Relaxed structures: Pm-3m ZrIr3(100) on P63/mmc Ti(10-10)

6 cells of ZrIr3(100) on 7 of Ti(10-10), with [011] along [1-21-3]; the film is strained by +3.7% and −1.6% in the plane and −0.7% along its normal. The learned potential PET-MAD placed the film on the substrate, for up to three pairs of terminations. DFT then relaxed up to 6 Å on each side of the interface, with the rest of the substrate held and the rest of the film rigid, and the same atoms of each slab alone.

The interface (54 Ir, 70 Ti and 18 Zr atoms), relaxed in r2SCAN+rVV10:
142
Lattice="2.93 4.6375 0 -14.65 9.275 0 0 0 35.84" pbc="T T F"
Ti -2.942 3.482 6.86
Ti -0.012 3.482 6.86
Ti -11.732 8.119 6.86
Ti -8.802 8.119 6.86
Ti -5.872 8.119 6.86
Ti -2.942 8.119 6.86
Ti -11.732 12.757 6.86
Ti -1.475 1.16 7.66
Ti -7.335 5.798 7.66
Ti -4.405 5.798 7.66
Ti -1.475 5.798 7.66
Ti -13.195 10.435 7.66
Ti -10.265 10.435 7.66
Ti -7.335 10.435 7.66
Ti -4.401 3.482 9.248
Ti -1.471 3.482 9.248
Ti 1.459 3.482 9.248
Ti -10.261 8.119 9.248
Ti -7.331 8.119 9.248
Ti -4.401 8.119 9.248
Ti -10.261 12.757 9.248
Ti -0.004 1.164 10.064
Ti -8.794 5.801 10.064
Ti -5.864 5.801 10.064
Ti -2.934 5.801 10.064
Ti -0.004 5.802 10.064
Ti -11.724 10.439 10.064
Ti -8.794 10.439 10.064
Ti -2.93 3.478 11.754
Ti 0 3.478 11.754
Ti -11.72 8.116 11.754
Ti -8.79 8.116 11.754
Ti -5.86 8.116 11.754
Ti -2.93 8.116 11.754
Ti -11.72 12.753 11.754
Ti -1.465 1.159 12.599
Ti -7.325 5.797 12.599
Ti -4.395 5.797 12.599
Ti -1.465 5.797 12.599
Ti -13.185 10.434 12.599
Ti -10.255 10.434 12.599
Ti -7.325 10.434 12.599
Ti -4.423 3.542 14.079
Ti -4.385 8.225 14.183
Ti -1.499 3.477 14.329
Ti -7.325 7.986 14.303
Ti 1.484 3.546 14.428
Ti -10.304 12.738 14.428
Ti -10.334 8.096 14.47
Ti 0.002 5.824 14.906
Ti 0.023 1.294 15.015
Ti -2.782 5.77 15.022
Ti -8.87 5.702 15.107
Ti -11.881 10.45 15.097
Ti -8.749 10.352 15.07
Ti -5.44 5.703 15.629
Ti -3.794 3.125 16.529
Ti -3.701 7.97 16.502
Ti -6.407 8.11 16.893
Ti -0.875 4.361 17.128
Ti -11.955 8.518 17.107
Ti -11.676 13.615 17.059
Ti -8.932 8.575 17.208
Ti 1.234 2.289 17.44
Ti -1.757 1.677 17.49
Ti -7.587 5.473 17.499
Ti -10.552 10.835 17.518
Ti -7.355 10.89 17.5
Ti -3.226 5.968 17.911
Ir -4.954 4.141 18.351
Ir -2.491 3.833 18.978
Ir -1.113 6.245 19.113
Ti -5.809 6.358 19.122
Ir 1.039 4.502 19.156
Ir -8.213 7.038 19.225
Ir -10.471 8.577 19.213
Ir -6.596 9.224 19.22
Ir -12.73 10.009 19.22
Ir -11.291 12.428 19.224
Ir -0.376 2.231 19.343
Ir -4.202 8.063 19.288
Ir -8.923 10.873 19.32
Ir -5.025 3.549 21.099
Ir -0.994 4.289 21.189
Zr -3.418 5.795 21.189
Ir -0.054 0.402 21.273
Zr -2.464 1.957 21.291
Zr 1.443 2.717 21.325
Ir -9.903 6.625 21.27
Zr -12.323 8.149 21.337
Zr -8.456 8.935 21.319
Ir -10.86 10.45 21.251
Zr -7.527 5.121 21.38
Ir -5.971 7.381 21.379
Ir -0.572 2.366 23.206
Ir -3.022 3.912 23.164
Ir 0.903 4.676 23.217
Ir -5.425 5.42 23.17
Ir -1.547 6.224 23.16
Ir -7.938 7.017 23.243
Ir -3.962 7.75 23.165
Ir -10.374 8.542 23.235
Ir -6.49 9.348 23.246
Ir -12.789 10.08 23.243
Ir -8.915 10.859 23.239
Ir -11.322 12.395 23.249
Zr -2.54 1.974 25.147
Zr 1.367 2.747 25.147
Zr -7.423 5.066 25.147
Zr -3.516 5.839 25.147
Zr -12.306 8.157 25.147
Zr -8.4 8.93 25.147
Ir -0.095 0.425 25.192
Ir -4.978 3.517 25.192
Ir -1.072 4.29 25.192
Ir -9.862 6.608 25.192
Ir -5.955 7.381 25.192
Ir -10.838 10.473 25.192
Ir -0.581 2.358 27.154
Ir -3.021 3.904 27.156
Ir 0.886 4.676 27.156
Ir -5.464 5.45 27.154
Ir -1.558 6.223 27.154
Ir -7.904 6.995 27.156
Ir -3.997 7.768 27.156
Ir -10.348 8.542 27.154
Ir -6.441 9.315 27.154
Ir -12.787 10.087 27.156
Ir -8.881 10.86 27.156
Ir -11.324 12.406 27.154
Ir -0.091 0.424 29.023
Ir -4.974 3.516 29.023
Ir -1.068 4.289 29.023
Ir -9.858 6.608 29.023
Ir -5.951 7.38 29.023
Ir -10.834 10.472 29.023
Zr -2.535 1.974 29.073
Zr 1.372 2.747 29.073
Zr -7.418 5.066 29.073
Zr -3.511 5.838 29.073
Zr -12.301 8.157 29.073
Zr -8.395 8.93 29.073

The strained slab of Pm-3m ZrIr3(100) alone (54 Ir and 18 Zr atoms), relaxed in r2SCAN+rVV10:
72
Lattice="2.93 4.6375 0 -14.65 9.275 0 0 0 23.04" pbc="T T F"
Ir -0.04 1.722 6.527
Ir -1.744 3.579 6.492
Ir -4.205 4.172 6.571
Ir -12.148 10.416 6.609
Ir -9.487 11.077 6.717
Ir -11.36 13.043 6.676
Ir 0.703 4.621 6.815
Ir -1.74 6.17 6.848
Ir -8.075 7.202 6.8
Ir -3.822 7.957 6.828
Ir -10.405 8.483 6.848
Ir -6.2 9.235 6.773
Zr -2.562 2.116 8.647
Zr 1.325 2.731 8.646
Zr -7.408 5.209 8.687
Zr -3.671 5.853 8.677
Ir -9.882 6.697 8.712
Ir -6.009 7.534 8.697
Zr -12.412 8.23 8.671
Zr -8.403 9.075 8.662
Ir -0.249 0.465 8.796
Ir -5.073 3.497 8.843
Ir -1.091 4.439 8.816
Ir -10.871 10.466 8.84
Ir -0.648 2.44 10.646
Ir -3.078 3.964 10.657
Ir 0.819 4.747 10.668
Ir -5.531 5.513 10.663
Ir -1.623 6.284 10.677
Ir -7.964 7.091 10.659
Ir -4.091 7.83 10.667
Ir -10.388 8.592 10.663
Ir -6.475 9.391 10.668
Ir -12.894 10.138 10.658
Ir -8.907 10.932 10.66
Ir -11.396 12.439 10.656
Ir -0.154 0.488 12.646
Zr -2.599 2.037 12.601
Zr 1.308 2.81 12.601
Ir -5.037 3.579 12.646
Ir -1.131 4.352 12.646
Zr -7.482 5.128 12.601
Zr -3.575 5.901 12.601
Ir -9.921 6.671 12.646
Ir -6.014 7.444 12.646
Zr -12.365 8.22 12.601
Zr -8.459 8.993 12.601
Ir -10.897 10.535 12.646
Ir -0.64 2.421 14.608
Ir -3.08 3.966 14.611
Ir 0.827 4.739 14.611
Ir -5.523 5.513 14.608
Ir -1.617 6.286 14.608
Ir -7.963 7.058 14.611
Ir -4.056 7.831 14.611
Ir -10.407 8.604 14.608
Ir -6.5 9.377 14.608
Ir -12.846 10.149 14.611
Ir -8.94 10.922 14.611
Ir -11.383 12.469 14.608
Ir -0.15 0.487 16.478
Zr -2.594 2.036 16.527
Zr 1.313 2.809 16.527
Ir -5.034 3.579 16.478
Ir -1.127 4.351 16.478
Zr -7.477 5.128 16.527
Zr -3.57 5.901 16.527
Ir -9.917 6.67 16.478
Ir -6.01 7.443 16.478
Zr -12.36 8.22 16.527
Zr -8.454 8.993 16.527
Ir -10.894 10.535 16.478
